Relaxed surfaces of KLa2Mn2O7 (I4/mmm)

Miller indices refer to the conventional cell with roughly a = 3.9 Å, c = 20.1 Å. A slab's termination, or an adsorbate's site, needn't be the most stable one. Unless it was free, the lattice is the bulk crystal's, which may come from another functional.

A (001) slab (2 K, 4 La, 4 Mn and 14 O atoms), relaxed in r2SCAN with the first 13 atoms held:
24
Lattice="3.7792 0 0 0 3.7792 0 0 0 34.9519" pbc="T T F"
O 1.89 1.89 12.204
La 0 0 12.686
O 1.89 0 14.346
O 0 1.89 14.346
Mn 1.89 1.89 14.664
K 0 0 16.538
O 1.89 1.89 16.538
Mn 1.89 1.89 18.413
O 1.89 0 18.731
O 0 1.89 18.731
La 0 0 20.391
O 1.89 1.89 20.873
O 0 0 22.797
Mn 0 0 7.959
O 1.89 0 8.144
O 0 1.89 8.144
La 1.89 1.89 9.781
O 0 0 10.281
La 1.89 1.89 23.269
O 1.89 0 24.905
O 0 1.89 24.905
Mn 0 0 25.231
O 0 0 26.939
K 1.89 1.89 27.168
